Relaxed point defects in La2Zr3RuSn2 (P4/mmm)

Each is one defect in a periodic cell, named by the atoms that it adds and removes. Nearby atoms may have rearranged, and its site needn't be the most stable one. Unless it was free, the lattice is the bulk crystal's, which may come from another functional.

One interstitial N atom (La32NRu16Sn32Zr48, net moment 5.9 μB), relaxed in r2SCAN with the lattice free:
129
Lattice="0 9.028 0 9.028 0 0 -13.542 -13.542 -41.6353" pbc="T T T"
Sn -9.027 -9.028 -39.518
Sn -4.512 -9.028 -39.518
Sn -9.027 -4.514 -39.518
Sn -4.512 -4.514 -39.518
La -11.283 -11.285 -38.583
La -6.769 -11.285 -38.582
La -11.283 -6.771 -38.582
La -6.769 -6.771 -38.582
La -9.025 -9.027 -35.967
La -4.514 -9.027 -35.967
La -9.025 -4.515 -35.967
La -4.514 -4.515 -35.967
Sn -11.283 -11.285 -35.084
Sn -6.769 -11.285 -35.078
Sn -11.283 -6.771 -35.078
Sn -6.769 -6.771 -35.076
Zr -6.769 -9.03 -32.885
Zr -2.255 -9.031 -32.89
Zr -9.028 -6.771 -32.885
Zr -4.511 -6.771 -32.885
Zr -6.769 -4.513 -32.885
Zr -2.255 -4.512 -32.89
Zr -9.029 -2.257 -32.89
Zr -4.51 -2.257 -32.89
Ru -9.026 -9.028 -31.212
Ru -4.513 -9.028 -31.212
Ru -6.769 -6.771 -31.214
Ru -2.255 -6.771 -31.215
Ru -9.026 -4.515 -31.212
Ru -4.513 -4.515 -31.212
Ru -6.769 -2.257 -31.215
Ru -2.255 -2.257 -31.209
Zr -6.769 -9.024 -29.56
Zr -2.255 -9.021 -29.573
Zr -9.022 -6.771 -29.56
Zr -4.517 -6.771 -29.56
Zr -6.769 -4.519 -29.56
Zr -2.255 -4.522 -29.573
Zr -9.019 -2.257 -29.573
Zr -4.52 -2.257 -29.573
Sn -2.255 -6.771 -27.368
Sn -6.769 -2.257 -27.368
Sn -2.255 -2.257 -27.393
Sn -6.769 -6.771 -27.349
La -4.512 -4.514 -26.483
La 0.002 -4.514 -26.483
La -4.512 0 -26.483
La 0.002 0 -26.483
La -2.255 -6.771 -23.857
La -6.769 -2.257 -23.857
La -2.255 -2.257 -23.907
La -6.769 -6.771 -23.809
Sn -4.499 -4.501 -22.935
Sn -0.012 -4.501 -22.935
Sn -4.499 -0.014 -22.935
Sn -0.012 -0.014 -22.935
N -6.769 -6.771 -20.82
Zr -4.559 -6.771 -20.82
Zr 0.048 -6.771 -20.82
Zr -6.769 -4.561 -20.82
Zr -2.255 -4.446 -20.82
Zr -4.444 -2.257 -20.82
Zr -0.067 -2.257 -20.82
Zr -2.255 -0.069 -20.82
Zr -6.769 0.046 -20.82
Sn -4.499 -4.501 -18.704
Sn -0.012 -4.501 -18.704
Sn -4.499 -0.014 -18.704
Sn -0.012 -0.014 -18.704
La 2.259 -2.257 -17.782
La -2.255 2.257 -17.782
La 2.259 2.257 -17.831
La -2.255 -2.257 -17.733
La -4.512 -4.514 -15.156
La 0.001 -4.514 -15.156
La -4.512 0 -15.156
La 0.001 0 -15.156
Sn 2.259 -2.257 -14.272
Sn -2.255 2.257 -14.272
Sn 2.259 2.257 -14.291
Sn -2.255 -2.257 -14.246
Zr 0.009 -2.257 -12.067
Zr 4.508 -2.257 -12.067
Zr -2.255 0.007 -12.067
Zr 2.259 0.004 -12.08
Zr 0.006 2.257 -12.08
Zr 4.511 2.257 -12.08
Zr -2.255 4.506 -12.067
Zr 2.259 4.509 -12.08
Ru -2.255 -2.257 -10.43
Ru 2.259 -2.257 -10.424
Ru 0.002 0 -10.428
Ru 4.515 0 -10.428
Ru -2.255 2.257 -10.424
Ru 2.259 2.257 -10.426
Ru 0.002 4.513 -10.428
Ru 4.515 4.513 -10.428
Zr 2.259 -0.002 -8.754
Zr 0 2.257 -8.754
Zr 4.517 2.257 -8.754
Zr 2.259 4.515 -8.754
Zr -0.001 -2.257 -8.749
Zr 4.518 -2.257 -8.749
Zr -2.255 -0.003 -8.749
Zr -2.255 4.516 -8.749
Sn 2.259 2.257 -6.563
Sn 6.773 2.257 -6.561
Sn 2.259 6.771 -6.561
Sn 6.773 6.771 -6.555
La 0.003 0.001 -5.672
La 4.514 0.001 -5.672
La 0.003 4.513 -5.672
La 4.514 4.513 -5.672
La 2.259 2.257 -3.057
La 6.773 2.257 -3.057
La 2.259 6.771 -3.057
La 6.773 6.771 -3.057
Sn 0.001 0 -2.121
Sn 4.516 0 -2.121
Sn 0.001 4.514 -2.121
Sn 4.516 4.514 -2.121
Zr 2.259 0 -0.002
Zr 6.773 0 -0.002
Zr 0.001 2.257 -0.002
Zr 4.516 2.257 -0.002
Zr 2.259 4.514 -0.002
Zr 6.773 4.514 -0.002
Zr 0.002 6.771 -0.002
Zr 4.515 6.771 -0.002
